Relaxed structures: F-43m GaP(100) on P4/nmm WO3(001)

2 cells of GaP(100) on 1 of WO3(001), with [001] along [100]; the film is strained by −2.4% and −2.4% in the plane and +2.3% along its normal. The learned potential PET-MAD placed the film on the substrate, for up to three pairs of terminations. DFT then relaxed up to 6 Å on each side of the interface, with the rest of the substrate held and the rest of the film rigid, and the same atoms of each slab alone.

The interface (14 Ga, 36 O, 14 P and 12 W atoms), relaxed in r2SCAN+rVV10:
76
Lattice="5.3025 0 0 0 5.3025 0 0 0 57.6" pbc="T T F"
O 0 2.65 7.268
W 0.006 2.653 8.953
O 1.351 1.299 9.227
O 3.949 1.298 9.229
O 1.346 4.006 9.218
O 3.942 3.998 9.218
W 2.656 0.001 9.644
O 5.3 2.655 11.275
O 2.653 5.3 11.361
W 0 2.651 13.03
O 1.326 1.326 13.287
O 3.977 1.326 13.287
O 1.326 3.977 13.287
O 3.977 3.977 13.287
W 2.651 0 13.543
O 0 2.651 15.197
O 2.651 0 15.296
W 0 2.651 16.95
O 1.326 1.326 17.207
O 3.977 1.326 17.207
O 1.326 3.977 17.207
O 3.977 3.977 17.207
W 2.651 0 17.463
O 0 2.651 19.118
O 2.651 0 19.217
W 0 2.651 20.871
O 1.326 1.326 21.127
O 3.977 1.326 21.127
O 1.326 3.977 21.127
O 3.977 3.977 21.127
W 2.651 0 21.384
O 0 2.651 23.038
O 2.651 0 23.137
W 0 2.651 24.791
O 1.326 1.326 25.048
O 3.977 1.326 25.048
O 1.326 3.977 25.048
O 3.977 3.977 25.048
W 2.65 0.001 25.325
O 0.029 2.627 26.956
O 2.649 0.002 27.098
W 0.021 2.633 28.674
O 1.316 1.327 29.134
O 4.009 1.335 29.075
O 1.33 3.936 29.082
O 4.019 3.948 29.07
W 2.676 5.281 29.269
O 2.692 5.27 31.039
Ga 2.011 0.657 32.657
P 3.353 2.341 33.361
P 0.327 4.619 33.363
Ga 4.508 0.827 34.779
Ga 1.844 3.465 34.778
P 0.535 2.135 36.205
P 3.165 4.808 36.199
Ga 1.856 0.817 37.588
Ga 4.502 3.474 37.568
P 3.188 2.137 38.977
P 0.537 4.788 38.977
Ga 4.513 0.811 40.367
Ga 1.862 3.462 40.367
P 0.537 2.137 41.756
P 3.188 4.788 41.756
Ga 1.862 0.811 43.145
Ga 4.513 3.462 43.145
P 3.188 2.137 44.535
P 0.537 4.788 44.535
Ga 4.517 0.814 45.916
Ga 1.866 3.464 45.931
P 0.534 2.133 47.304
P 3.196 4.799 47.304
Ga 1.861 0.811 48.717
Ga 4.513 3.46 48.715
P 2.982 2.345 50.188
P 0.737 4.585 50.186
Ga 4.508 0.811 50.342

The strained slab of F-43m GaP(100) alone (14 Ga and 14 P atoms), relaxed in r2SCAN+rVV10:
28
Lattice="5.3025 0 0 0 5.3025 0 0 0 30.24" pbc="T T F"
Ga 1.905 0.779 6.473
P 3.436 2.31 6.692
P 0.374 4.551 6.692
Ga 4.555 0.778 8.166
Ga 1.904 3.429 8.166
P 0.581 2.101 9.571
P 3.225 4.759 9.571
Ga 1.901 0.776 10.961
Ga 4.552 3.427 10.954
P 3.226 2.101 12.345
P 0.575 4.753 12.345
Ga 4.552 0.776 13.734
Ga 1.901 3.427 13.734
P 0.575 2.101 15.124
P 3.226 4.753 15.124
Ga 1.901 0.776 16.513
Ga 4.552 3.427 16.513
P 3.226 2.101 17.902
P 0.575 4.753 17.902
Ga 4.556 0.779 19.284
Ga 1.905 3.428 19.299
P 0.573 2.097 20.671
P 3.234 4.763 20.672
Ga 1.9 0.775 22.085
Ga 4.551 3.424 22.083
P 3.02 2.309 23.556
P 0.775 4.549 23.554
Ga 4.547 0.775 23.709

The strained slab of F-43m GaP(100) alone (14 Ga and 14 P atoms), relaxed in r2SCAN+rVV10:
28
Lattice="5.3025 0 0 0 5.3025 0 0 0 33.6" pbc="T T F"
P 0.359 2.483 6.807
Ga 1.378 1.488 8.512
Ga 4.667 3.502 8.513
P 3.021 2.496 9.842
P 0.373 5.145 9.843
Ga 4.334 1.156 11.247
Ga 1.706 3.829 11.25
P 0.369 2.492 12.628
P 3.021 5.144 12.642
Ga 1.694 1.166 14.021
Ga 4.345 3.817 14.021
P 3.02 2.492 15.41
P 0.368 5.143 15.41
Ga 4.345 1.166 16.8
Ga 1.694 3.817 16.8
P 0.368 2.492 18.189
P 3.02 5.143 18.189
Ga 1.694 1.166 19.578
Ga 4.345 3.817 19.578
P 0.366 5.144 20.945
P 3.015 2.495 20.972
Ga 4.362 1.153 22.342
Ga 1.678 3.839 22.351
P 0.369 2.489 23.752
P 3.021 5.151 23.754
Ga 2.002 1.476 25.086
Ga 4.039 3.509 25.075
P 2.985 2.537 26.787
